Relaxed surfaces of TiMn2N3 (I4/mmm)

Miller indices refer to the conventional cell with roughly a = 3.0 Å, c = 12.6 Å. A slab's termination, or an adsorbate's site, needn't be the most stable one. Unless it was free, the lattice is the bulk crystal's, which may come from another functional.

A (110) slab (12 Mn, 18 N and 6 Ti atoms), relaxed in RPBE:
36
Lattice="4.2406 0 0 -2.1203 6.3474 0 0 0 25.1982" pbc="T T F"
N 2.12 0 7.323
N 0 2.104 7.31
N 2.12 4.244 7.31
Mn 2.12 2.142 7.374
Mn 0 4.206 7.374
Ti 0 0 7.451
N 0 0 9.43
Mn 0 2.148 9.414
Mn 2.12 4.2 9.414
Ti 2.12 0 9.467
N 2.12 2.119 9.48
N 0 4.229 9.48
Ti 0 0 11.534
N 2.12 0 11.563
N 0 2.13 11.554
Mn 2.12 2.123 11.57
Mn 0 4.224 11.57
N 2.12 4.218 11.554
N 0 0 13.635
Mn 0 2.123 13.628
N 2.12 2.13 13.644
N 0 4.218 13.644
Mn 2.12 4.224 13.628
Ti 2.12 0 13.664
Ti 0 0 15.73
N 0 2.119 15.718
N 2.12 4.229 15.718
N 2.12 0 15.768
Mn 2.12 2.148 15.785
Mn 0 4.2 15.785
Ti 2.12 0 17.747
Mn 0 2.141 17.824
Mn 2.12 4.206 17.824
N 0 0 17.876
N 2.12 2.104 17.888
N 0 4.244 17.888

A (110) slab with H added as an adsorbate (1 H, 24 Mn, 36 N and 12 Ti atoms, net moment 0.5 μB), relaxed in RPBE with the first 36 atoms held:
73
Lattice="2.1203 6.3474 0 -8.4812 0 0 0 0 25.1982" pbc="T T F"
N -6.361 0 6.073
N -2.12 0 6.073
Mn -6.361 2.142 6.124
N -4.241 2.104 6.06
Mn -2.12 2.142 6.124
N 0 2.104 6.06
N -6.361 4.244 6.06
Mn -4.241 4.206 6.124
N -2.12 4.244 6.06
Mn 0 4.206 6.124
Ti -4.241 0 6.201
Ti 0 0 6.201
Ti -6.361 0 8.217
N -4.241 0 8.18
Ti -2.12 0 8.217
N 0 0 8.18
N -6.361 2.119 8.23
Mn -4.241 2.148 8.164
N -2.12 2.119 8.23
Mn 0 2.148 8.164
Mn -6.361 4.2 8.164
N -4.241 4.229 8.23
Mn -2.12 4.2 8.164
N 0 4.229 8.23
N -6.361 0 10.313
Ti -4.241 0 10.284
N -2.12 0 10.313
Ti 0 0 10.284
Mn -6.361 2.123 10.32
N -4.241 2.13 10.304
Mn -2.12 2.123 10.32
N 0 2.13 10.304
N -6.361 4.218 10.304
Mn -4.241 4.224 10.32
N -2.12 4.218 10.304
Mn 0 4.224 10.32
N -4.241 0 12.411
Ti -2.086 0.003 12.426
N 0 0 12.38
N -6.362 2.122 12.391
Mn -4.242 2.122 12.384
N -2.119 2.126 12.393
Mn 0.003 2.129 12.376
Mn -6.364 4.218 12.376
N -4.242 4.222 12.393
Mn -2.119 4.226 12.384
N 0.001 4.225 12.391
Ti -4.275 6.344 12.426
Ti -4.241 0 14.413
N -6.354 0.003 14.527
Ti 0 0 14.474
N -4.24 2.106 14.505
N 0 2.124 14.474
Mn -6.359 2.151 14.544
N -6.361 4.224 14.473
N -2.12 4.241 14.505
Mn -0.002 4.196 14.544
N -0.006 6.344 14.527
Mn -2.122 2.15 14.551
Mn -4.238 4.197 14.551
Ti -6.481 0 16.505
Ti -2 0 16.505
N 0 0 16.642
Mn -4.255 2.192 16.569
Mn 0.012 2.172 16.57
Mn -6.373 4.176 16.57
Mn -2.106 4.156 16.569
N -6.366 2.1 16.666
N -2.114 2.091 16.663
N 0.005 4.247 16.666
N -4.247 4.256 16.664
N -4.241 0 16.896
H -2.12 6.346 17.929

A (110) slab (24 Mn, 36 N and 12 Ti atoms, net moment 0.1 μB), relaxed in RPBE with the first 36 atoms held:
72
Lattice="2.1203 6.3474 0 -8.4812 0 0 0 0 25.1982" pbc="T T F"
N -6.361 0 6.073
N -2.12 0 6.073
Mn -6.361 2.142 6.124
N -4.241 2.104 6.06
Mn -2.12 2.142 6.124
N 0 2.104 6.06
N -6.361 4.244 6.06
Mn -4.241 4.206 6.124
N -2.12 4.244 6.06
Mn 0 4.206 6.124
Ti -4.241 0 6.201
Ti 0 0 6.201
Ti -6.361 0 8.217
N -4.241 0 8.18
Ti -2.12 0 8.217
N 0 0 8.18
N -6.361 2.119 8.23
Mn -4.241 2.148 8.164
N -2.12 2.119 8.23
Mn 0 2.148 8.164
Mn -6.361 4.2 8.164
N -4.241 4.229 8.23
Mn -2.12 4.2 8.164
N 0 4.229 8.23
N -6.361 0 10.313
Ti -4.241 0 10.284
N -2.12 0 10.313
Ti 0 0 10.284
Mn -6.361 2.123 10.32
N -4.241 2.13 10.304
Mn -2.12 2.123 10.32
N 0 2.13 10.304
N -6.361 4.218 10.304
Mn -4.241 4.224 10.32
N -2.12 4.218 10.304
Mn 0 4.224 10.32
Ti -6.361 0 12.431
N -4.241 0 12.392
Ti -2.12 0 12.43
N 0 0 12.393
N -6.36 2.125 12.395
Mn -4.241 2.128 12.382
N -2.12 2.124 12.397
Mn 0.002 2.123 12.383
Mn -6.363 4.225 12.382
N -4.241 4.224 12.397
Mn -2.12 4.219 12.381
N -0.001 4.223 12.395
Ti -4.241 0 14.502
N -2.12 0.001 14.528
Ti 0 0 14.501
N -4.241 2.118 14.476
N 0 2.119 14.475
Mn -6.361 2.152 14.546
Mn -2.119 2.152 14.544
N -6.361 4.228 14.475
Mn -4.241 4.196 14.545
N -2.12 4.229 14.476
Mn 0 4.196 14.547
N -4.241 6.347 14.528
Ti -2.119 0.003 16.51
Ti -4.242 6.345 16.51
N -4.241 0 16.636
N 0 0 16.639
Mn -4.242 2.143 16.584
N -2.119 2.105 16.65
Mn 0.001 2.142 16.585
Mn -6.362 4.205 16.585
Mn -2.119 4.204 16.583
N -6.361 2.106 16.652
N -4.241 4.242 16.65
N 0 4.241 16.652
